Relaxed crystal structures

KHCO2 (Cmcm), relaxed in r2SCAN:
{"group": "Cmcm", "cell": {"a": 5.895, "b": 6.749, "c": 6.88}, "sites": [["K", "4a", 0, 0, 0], ["H", "4c", 0, 0.4373, 0.25], ["C", "4c", 0, 0.6015, 0.25], ["O", "8g", 0.1897, 0.6871, 0.25]]}

KH3CO (P21/m), relaxed in r2SCAN:
{"group": "P2_1/m", "cell": {"a": 3.891, "b": 3.957, "c": 8.623, "beta": 92.64}, "sites": [["K", "2e", 0.2325, 0.25, 0.8593], ["O", "2e", 0.2567, 0.25, 0.1596], ["C", "2e", 0.3093, 0.25, 0.3185], ["H", "2e", 0.585, 0.25, 0.3594], ["H", "4f", 0.1984, 0.4716, 0.378]]}

K2CO3 (C2/c), relaxed in r2SCAN:
{"group": "C2/c", "cell": {"a": 9.928, "b": 6.195, "c": 9.161, "beta": 120.91}, "sites": [["K", "8f", 0.2302, 0.504, 0.8666], ["C", "4e", 0, -0.0002, 0.25], ["O", "4e", 0, 0.2083, 0.25], ["O", "8f", 0.13, 0.8958, 0.304]]}

K4(CO3)(O2) (P-1), relaxed in r2SCAN:
{"group": "P-1", "cell": {"a": 6.9, "b": 7.968, "c": 8.919, "alpha": 57.95, "beta": 73.68, "gamma": 99.67}, "sites": [["K", "2i", 0.2658, 0.0675, 0.9954], ["K", "2i", 0.3052, 0.6214, 0.0067], ["K", "2i", 0.9644, 0.7251, 0.495], ["K", "2i", 0.4531, 0.7138, 0.4958], ["C", "2i", 0.957, 0.1718, 0.2325], ["O", "2i", 0.1457, 0.1813, 0.2328], ["O", "2i", 0.8689, 0.2922, 0.2553], ["O", "2i", 0.856, 0.041, 0.2089], ["O", "2i", 0.4232, 0.5684, 0.2942], ["O", "2i", 0.3017, 0.7152, 0.2508]]}

K4(CO3)(O2) (P-1), relaxed in PBEsol:
{"group": "P-1", "cell": {"a": 6.953, "b": 7.903, "c": 8.853, "alpha": 58.16, "beta": 73.85, "gamma": 99.57}, "sites": [["K", "2i", 0.271, 0.0734, 0.9938], ["K", "2i", 0.2904, 0.6147, 0.0167], ["K", "2i", 0.9651, 0.7257, 0.4937], ["K", "2i", 0.4556, 0.7136, 0.4959], ["C", "2i", 0.9504, 0.1693, 0.2344], ["O", "2i", 0.1375, 0.1782, 0.236], ["O", "2i", 0.8627, 0.2915, 0.2571], ["O", "2i", 0.8514, 0.0381, 0.2089], ["O", "2i", 0.4181, 0.5673, 0.2957], ["O", "2i", 0.3009, 0.7167, 0.2525]]}

K4(CO3)(O2) (P21), relaxed in PBEsol:
{"group": "P2_1", "cell": {"a": 5.32, "b": 7.141, "c": 8.848, "beta": 88.91}, "sites": [["K", "2a", 0.0197, 0.67, 0.1618], ["K", "2a", 0.5085, 0.4078, 0.3638], ["K", "2a", -0.0017, 0.0167, 0.454], ["K", "2a", 0.5367, 0.9661, 0.1504], ["C", "2a", 0.1016, 0.231, 0.1694], ["O", "2a", 0.9914, 0.3248, 0.2772], ["O", "2a", 0.2902, 0.3034, 0.0953], ["O", "2a", 1.0277, 0.0626, 0.138], ["O", "2a", 0.653, 0.7552, 0.3799], ["O", "2a", 0.3705, 0.7584, 0.3721]]}

K4(CO3)(O2) (P21/m), relaxed in PBEsol:
{"group": "P2_1/m", "cell": {"a": 6.955, "b": 5.733, "c": 9.522, "beta": 99.08}, "sites": [["K", "2e", 0.0062, 0.25, 0.0929], ["K", "2e", 0.4546, 0.25, 0.6507], ["K", "2e", 0.507, 0.25, 0.0778], ["K", "2e", 0.9219, 0.25, 0.6824], ["C", "2e", 0.7612, 0.25, 0.3405], ["O", "2e", 0.6674, 0.25, 0.4469], ["O", "4f", 0.1945, 0.5551, 0.716], ["O", "4f", 0.275, 0.619, 0.1142]]}

K4(CO3)(O2) (P21), relaxed in r2SCAN:
{"group": "P2_1", "cell": {"a": 5.335, "b": 7.158, "c": 8.887, "beta": 88.66}, "sites": [["K", "2a", 0.0222, 0.67, 0.1604], ["K", "2a", 0.5081, 0.4047, 0.3622], ["K", "2a", 1.0001, 0.0168, 0.4568], ["K", "2a", 0.54, 0.9664, 0.1535], ["C", "2a", 0.1028, 0.2293, 0.1684], ["O", "2a", 0.9917, 0.3224, 0.2753], ["O", "2a", 0.2877, 0.3031, 0.0931], ["O", "2a", 0.0331, 0.0606, 0.139], ["O", "2a", 0.6549, 0.7518, 0.3816], ["O", "2a", 0.3707, 0.756, 0.374]]}

K4(CO3)(O2) (P-1), relaxed in PBEsol:
{"group": "P-1", "cell": {"a": 6.955, "b": 7.17, "c": 7.569, "alpha": 83.97, "beta": 104.48, "gamma": 82.69}, "sites": [["K", "2i", 0.9955, 0.2497, 0.0266], ["K", "2i", 0.4421, 0.2923, -0.0542], ["K", "2i", 0.7443, 0.0291, 0.3477], ["K", "2i", 0.2316, 0.5267, 0.4817], ["C", "2i", 0.3137, -0.0942, 0.2771], ["O", "2i", 0.3465, 0.0114, 0.141], ["O", "2i", 0.4614, 0.7869, 0.3882], ["O", "2i", 0.1336, 0.9167, 0.2995], ["O", "2i", 0.8975, 0.5011, 0.2246], ["O", "2i", 0.7403, 0.3749, 0.1918]]}

K4(CO3)(O2) (P-1), relaxed in r2SCAN:
{"group": "P-1", "cell": {"a": 6.981, "b": 7.191, "c": 7.564, "alpha": 84.26, "beta": 104.35, "gamma": 82.59}, "sites": [["K", "2i", 0.9932, 0.2486, 0.0244], ["K", "2i", 0.4404, 0.2916, 0.9485], ["K", "2i", 0.7454, 0.0258, 0.3449], ["K", "2i", 0.2334, 0.5251, 0.4801], ["C", "2i", 0.312, 0.9056, 0.2767], ["O", "2i", 0.3427, 0.0077, 0.1385], ["O", "2i", 0.4594, 0.7893, 0.3874], ["O", "2i", 0.1338, 0.9174, 0.301], ["O", "2i", 0.8981, 0.5014, 0.2255], ["O", "2i", 0.7394, 0.3757, 0.192]]}

K4(CO3)(O2) (P21), relaxed in PBEsol:
{"group": "P2_1", "cell": {"a": 6.91, "b": 7.142, "c": 7.581, "beta": 81.93}, "sites": [["K", "2a", 0.2682, 0.99, 0.0081], ["K", "2a", 0.2741, 0.4648, 0.9532], ["K", "2a", 0.0754, 0.7524, 0.3533], ["K", "2a", 0.4918, 0.059, 0.5363], ["C", "2a", 0.9103, 0.2493, 0.2476], ["O", "2a", -0.0106, 0.2407, 0.0816], ["O", "2a", 0.8592, 0.4097, 0.319], ["O", "2a", 0.8789, 0.0952, 0.3381], ["O", "2a", 0.4415, 0.8526, 0.2788], ["O", "2a", 0.4309, 0.6977, 0.1495]]}

K4(CO3)(O2) (P-1), relaxed in r2SCAN:
{"group": "P-1", "cell": {"a": 6.802, "b": 7.708, "c": 7.489, "alpha": 98.22, "beta": 68.29, "gamma": 99.4}, "sites": [["K", "2i", 0.0559, 0.2826, -0.0385], ["K", "2i", 0.535, 0.2719, 0.9894], ["K", "2i", 0.7197, 0.1684, 0.4176], ["K", "2i", 0.2825, 0.3543, 0.4727], ["C", "2i", 0.2027, -0.0064, 0.2691], ["O", "2i", 0.3877, 0.0353, 0.2872], ["O", "2i", 0.1285, 0.104, 0.2026], ["O", "2i", 0.0978, 0.8412, 0.3127], ["O", "2i", 0.7258, 0.4342, 0.2235], ["O", "2i", 0.5776, 0.5629, 0.2309]]}
